Relaxed point defects in Li2CdGeSe4 (I-4)

Each is one defect in a periodic cell, named by the atoms that it adds and removes. Nearby atoms may have rearranged, and its site needn't be the most stable one. Unless it was free, the lattice is the bulk crystal's, which may come from another functional.

One Ge vacancy (Cd8Ge7Li16Se32), relaxed in r2SCAN+rVV10:
63
Lattice="-11.8205 0 0 0 -11.8205 0 17.7308 17.7308 11.2264" pbc="T T T"
Cd -2.95 -8.909 0.032
Cd -8.87 -8.822 0.032
Li -11.768 -5.883 -0.001
Li -5.984 -5.85 0.012
Cd -8.738 -2.971 0.047
Cd -3.083 -2.939 0.047
Li -5.836 -0.061 0.012
Li -0.053 -0.027 -0.001
Se -4.438 -7.21 1.39
Se -1.537 -4.553 1.408
Se 1.537 -1.358 1.408
Se -7.382 1.3 1.39
Se 1.476 -7.252 1.54
Se -1.476 1.342 1.54
Se -7.462 -4.688 1.579
Se -4.358 -1.222 1.579
Ge -3.001 -5.872 2.716
Li -5.91 -2.955 2.714
Ge 3.001 -0.038 2.716
Li 0 -2.955 2.807
Li -5.91 2.955 2.807
Ge 2.917 -5.956 2.897
Ge -2.917 0.045 2.897
Li 0 2.955 2.899
Se 1.733 1.403 4.034
Se -1.733 4.507 4.034
Se -4.297 -4.431 4.073
Se 4.297 -1.479 4.073
Se 1.597 -4.492 4.205
Se -1.597 -1.418 4.205
Se -4.255 1.483 4.223
Se 4.255 4.427 4.223
Li 2.928 -2.902 5.614
Cd 5.866 -0.005 5.581
Cd 0.016 0.128 5.566
Li 2.895 2.881 5.601
Li -2.895 3.029 5.601
Cd -0.016 5.783 5.566
Cd 5.954 5.915 5.581
Li -2.928 8.813 5.614
Se -0.917 2.188 6.845
Se 0.917 3.722 6.845
Se 4.452 1.624 7.127
Se 7.369 4.286 7.127
Se 10.414 7.474 7.11
Se 4.487 7.564 7.053
Se 7.334 10.166 7.053
Se 1.407 10.257 7.11
Ge 5.91 2.955 8.435
Li 3.029 5.976 8.415
Li 8.8 5.984 8.424
Ge 5.91 8.865 8.42
Ge 11.821 8.865 8.404
Li 3.021 11.747 8.424
Li 8.792 11.755 8.415
Se 4.519 4.362 9.73
Se 13.151 7.407 9.712
Se 10.49 10.324 9.712
Se 7.302 13.369 9.73
Se 7.211 7.442 9.786
Se 4.609 10.289 9.786
Se 12.588 13.858 9.995
Se 11.053 15.693 9.995

One Cd vacancy (Cd7Ge8Li16Se32, net moment 2 μB), relaxed in r2SCAN+rVV10:
63
Lattice="-11.8205 0 0 0 -11.8205 0 17.7308 17.7308 11.2264" pbc="T T T"
Li 0 -5.91 0
Li -5.91 0 0
Cd -8.967 -8.879 0.068
Li -5.91 -5.91 0.058
Cd -2.854 -2.942 0.068
Se 1.493 -1.418 1.358
Se -1.493 1.418 1.358
Se -4.372 -7.208 1.533
Se -7.448 -4.612 1.533
Se -4.3 -1.289 1.524
Se -7.521 1.289 1.524
Se 1.447 -7.241 1.58
Se -1.447 -4.58 1.58
Li -5.878 -2.959 2.818
Ge 2.843 -0.101 2.779
Ge -2.843 0.101 2.779
Li -5.943 2.959 2.818
Ge -2.923 -5.91 2.875
Ge 2.923 -5.911 2.875
Li 0.028 -2.885 2.89
Li -0.028 2.885 2.89
Se 4.239 -1.485 4.105
Se -4.239 1.485 4.105
Se 1.625 -4.457 4.224
Se -4.219 -4.434 4.192
Se -1.293 -1.014 4.181
Se 1.293 1.014 4.181
Se 4.219 4.434 4.192
Se -1.625 4.457 4.224
Li -2.77 -2.809 5.531
Cd 5.91 0 5.512
Li 2.77 2.809 5.531
Cd 5.91 5.91 5.613
Li 2.809 -2.77 5.695
Li -2.809 2.77 5.695
Cd 0 5.91 5.715
Se 10.806 1.293 7.045
Se 4.457 1.625 7.003
Se 7.386 4.219 7.034
Se 4.434 7.602 7.034
Se 7.363 10.196 7.003
Se 1.014 10.527 7.045
Se 1.485 4.239 7.121
Se 10.335 7.581 7.121
Li 2.885 11.848 8.337
Li 8.936 11.793 8.337
Ge 11.922 2.843 8.447
Ge 5.911 2.923 8.352
Li 2.959 5.943 8.408
Li 8.861 5.878 8.408
Ge 5.91 8.898 8.352
Ge 11.719 8.978 8.447
Se 4.58 10.373 9.646
Se 7.241 13.268 9.646
Se 10.532 4.3 9.702
Se 4.612 4.372 9.693
Se 7.208 7.448 9.693
Se 13.109 7.521 9.702
Se 10.402 10.327 9.869
Se 13.239 13.314 9.869
Li 5.91 5.91 11.169
Cd 14.762 8.967 11.159
Cd 8.879 14.674 11.159
